Relaxed structures from a DFT study of the reaction NH3(g) → NH2* + H* (dissociative adsorption; NH2 goes to the Ga atom and H to the N atom) at two bonded surface atoms (bare Ga and bare N) on clean GaN(11-20)

They can include metastable forms and reference structures, such as a clean host or a free molecule. Learned potentials proposed many of the starting structures, and made any amorphous part.

A slab (Ga40H19N41), relaxed in r2SCAN+rVV10 with the first 32 atoms held:
100
Lattice="11.0051 0 0 0 10.3482 0 0 0 22.5" pbc="T T F"
H 3.844 2.071 6
H 9.347 2.071 6
H 1.658 4.658 6
H 7.161 4.658 6
H 3.844 7.245 6
H 9.347 7.245 6
H 1.658 9.832 6
H 7.161 9.832 6
H 1.394 2.281 6.458
H 6.897 2.281 6.458
H 4.109 4.868 6.458
H 9.611 4.868 6.458
H 1.394 7.455 6.458
H 6.897 7.455 6.458
H 4.109 10.042 6.458
H 9.611 10.042 6.458
Ga 0.917 0 7.284
Ga 6.42 0 7.284
N 0.917 1.949 7.284
N 6.42 1.949 7.284
Ga 4.585 2.587 7.284
Ga 10.088 2.587 7.284
N 4.585 4.536 7.284
N 10.088 4.536 7.284
Ga 0.917 5.174 7.284
Ga 6.42 5.174 7.284
N 0.917 7.123 7.284
N 6.42 7.123 7.284
Ga 4.585 7.761 7.284
Ga 10.088 7.761 7.284
N 4.585 9.71 7.284
N 10.088 9.71 7.284
Ga 3.649 0.024 8.873
Ga 9.148 0.026 8.87
N 3.687 1.971 8.89
N 9.189 1.972 8.89
Ga 1.858 2.613 8.869
Ga 7.357 2.613 8.87
N 1.817 4.559 8.89
N 7.318 4.559 8.89
Ga 3.649 5.207 8.871
Ga 9.147 5.202 8.868
N 9.188 7.146 8.89
N 3.692 7.15 8.896
Ga 1.861 7.787 8.87
Ga 7.354 7.788 8.873
N 1.816 9.733 8.891
N 7.319 9.734 8.89
Ga 0.9 5.202 10.45
Ga 0.905 0.028 10.457
Ga 6.407 0.025 10.459
N 0.934 1.98 10.457
N 6.438 1.978 10.456
Ga 4.599 2.612 10.458
Ga 10.1 2.614 10.457
N 4.569 4.564 10.459
N 10.066 4.566 10.458
Ga 6.405 5.208 10.455
N 0.927 7.153 10.457
N 6.441 7.155 10.46
Ga 4.6 7.79 10.486
Ga 10.093 7.792 10.458
N 4.569 9.743 10.459
N 10.07 9.742 10.459
Ga 3.665 0.011 12.113
Ga 9.149 0.018 12.101
N 3.671 1.968 12.069
N 9.171 1.965 12.068
Ga 1.856 2.607 12.095
Ga 7.35 2.605 12.099
N 1.833 4.555 12.063
N 7.326 4.551 12.066
Ga 3.653 5.211 12.086
Ga 9.139 5.199 12.094
N 3.676 7.149 12.07
N 9.171 7.144 12.073
Ga 1.864 7.779 12.079
Ga 7.331 7.785 12.121
N 1.835 9.727 12.068
N 7.335 9.731 12.07
Ga 6.219 0.139 13.435
Ga 0.74 0.154 13.432
Ga 4.767 2.734 13.441
Ga 10.264 2.733 13.435
Ga 0.718 5.311 13.414
Ga 6.242 5.338 13.436
Ga 10.273 7.907 13.437
N 0.931 1.964 13.65
N 6.433 1.956 13.649
N 10.061 4.545 13.647
N 6.414 7.141 13.648
Ga 4.667 7.863 13.625
N 4.56 4.551 13.667
N 0.947 7.125 13.666
N 4.562 9.727 13.668
N 10.083 9.716 13.651
H 2.58 7.15 14.9
H 3.793 6.011 15.044
N 3.582 7.015 15.115
H 3.787 7.353 16.048
